Relaxed point defects in Lu2Hf2O7 (C2/m)

Each is one defect in a periodic cell, named by the atoms that it adds and removes. Nearby atoms may have rearranged, and its site needn't be the most stable one. Unless it was free, the lattice is the bulk crystal's, which may come from another functional.

One O vacancy (Hf12Lu12O41), relaxed in r2SCAN:
65
Lattice="-0.9714 9.2981 5.4227 -0.9714 -9.2981 5.4227 11.1787 13.9471 -5.4056" pbc="T T T"
O 7.287 9.244 -2.665
Hf 9.042 13.949 -2.233
O 10.069 9.285 -1.439
O 10.076 18.609 -1.44
O 8.821 6.293 -1.076
O 5.379 7.648 -1.089
O 8.906 12.356 -1.138
O 8.904 15.537 -1.131
Lu 6.8 6.43 -0.007
Lu 3.407 7.517 0.024
Lu 10.188 7.529 0.037
Lu 6.807 12.196 -0.034
Lu 10.188 20.362 0.037
Lu 3.4 1.752 0.051
O 8.201 10.953 1.042
O 8.199 16.939 1.048
O 4.802 3.02 1.11
O 4.828 6.299 1.106
O 8.158 7.706 1.072
O 4.815 12.301 1.072
O 8.155 20.19 1.079
O 1.301 1.591 1.155
O 3.56 0.001 1.437
O 7.02 4.654 1.465
O 3.547 9.297 1.46
O 6.951 13.943 1.454
Hf 4.79 4.66 2.192
Hf 8.169 9.337 2.163
Hf 4.765 13.936 2.159
Hf 8.157 18.558 2.167
Hf 1.165 -0.002 2.25
O 2.92 4.703 2.682
O 6.328 9.354 2.753
Hf 4.446 -0.011 3.247
Hf 1.066 -4.688 3.277
Hf 1.078 4.687 3.273
Hf 4.47 9.309 3.281
Hf 7.871 13.945 3.273
O 2.216 -0.005 3.975
O 5.675 4.648 4.003
O 2.285 9.303 3.986
O 5.689 13.948 3.98
O 4.433 1.629 4.33
O 1.035 -6.304 4.398
O 1.078 -3.057 4.368
O 1.08 3.055 4.361
O 1.037 6.306 4.391
O 4.448 7.673 4.364
O 4.421 10.944 4.368
O 7.847 12.304 4.354
Lu -0.952 -2.88 5.403
Lu 2.435 1.769 5.431
Lu -0.952 2.883 5.403
Lu 5.836 6.389 5.403
Lu 5.829 12.178 5.432
Lu 2.428 7.558 5.459
O 0.415 -1.644 6.516
O 0.417 1.643 6.509
O 3.817 6.274 6.499
O 0.332 7.708 6.571
O -0.833 -4.636 6.879
O -0.84 4.636 6.88
Hf 0.393 0.002 7.589
O -1.457 0 8.134
O 1.936 4.593 8.11
